Relaxed structures from a DFT study of the aqueous cleavage of the Nb-N bond of NbO(OH)2-NHNbO(OH)2 (a cluster model of the oxidised surface of a nitride of Nb) by HF; 3 further explicit waters

They can include metastable forms and fragments. Learned potentials proposed many of the starting structures.

The reactants' complex (1 F, 12 H, 1 N, 2 Nb and 9 O atoms, singlet), relaxed in B3LYP-D4 in a continuum of water:
25
pbc="F F F"
O -1.558 1.327 -3.019
Nb -1.044 0.804 -1.448
O -1.338 -1.198 -1.559
O -2.49 0.845 -0.044
N 1.082 0.119 -1.418
Nb 1.732 -0.846 0.428
O 3.213 -1.73 0.323
O 0.485 -1.291 1.868
O 2.296 0.841 1.09
F 0.423 2.462 1.873
O -1.201 0.718 2.21
O 0.645 -2.498 -0.622
O -0.33 2.413 -0.668
H 1.139 -2.935 -1.334
H -3.179 0.166 -0.119
H 1.226 -0.519 -2.208
H 0.482 -2.128 2.359
H 1.635 1.527 1.394
H -0.648 -0.12 2.152
H 1.679 0.934 -1.587
H -1.78 0.744 1.367
H -0.213 -2.136 -1.038
H -0.495 1.521 2.108
H -1.767 -1.527 -2.364
H 0.008 2.507 0.258

The products' complex (1 F, 12 H, 1 N, 2 Nb and 9 O atoms, singlet), relaxed in B3LYP-D4 in a continuum of water:
25
pbc="F F F"
O -1.717 -2.727 -2.301
Nb -1.098 -1.641 -1.093
O -2.017 -1.997 0.584
O 0.477 -0.798 -1.855
N 0.505 -2.937 -0.097
Nb 0.692 0.69 1.598
O 1.173 1.903 2.724
O -0.951 1.75 0.545
O 1.627 1.07 -0.077
F -0.941 -0.132 2.347
O 0.483 3.501 -0.968
O 1.699 -0.919 1.934
O -2.117 0.102 -1.187
H -1.754 -1.46 1.359
H 0.977 -0.147 -1.309
H 1.232 -3.244 -0.748
H -0.593 2.485 -0.014
H 1.486 1.937 -0.513
H 0.122 -3.772 0.354
H 0.975 -2.387 0.637
H 0.728 4.36 -0.589
H 2.305 -1.053 2.68
H 0.229 3.689 -1.886
H -1.456 1.151 -0.092
H -2.066 0.576 -2.032

An intermediate (1 F, 12 H, 1 N, 2 Nb and 9 O atoms, singlet), relaxed in B3LYP-D4 in a continuum of water:
25
pbc="F F F"
O 1.179 1.525 3.074
Nb 0.365 0.687 1.814
O 2.112 -0.504 1.066
O -1.348 1.541 1.564
N 0.946 1.554 -0.078
Nb 0.422 0.599 -2.086
O 1.93 0.975 -2.862
O 0.974 -1.094 -1.189
O -0.588 -0.223 -3.544
F -0.526 2.321 -2.261
O -1.177 -2.276 0.129
O -1.707 0.186 -0.938
O -0.285 -1.058 2.397
H 1.842 -0.857 0.156
H 0.266 -1.656 -0.801
H 0.568 2.506 -0.11
H 2.325 -1.278 1.615
H -1.515 -0.478 -3.413
H -0.924 -2.04 1.053
H 1.965 1.662 -0.097
H -1.883 0.774 -0.178
H -1.721 -0.725 -0.562
H -1.609 -3.142 0.161
H -1.567 2.446 1.836
H -0.045 -1.445 3.254
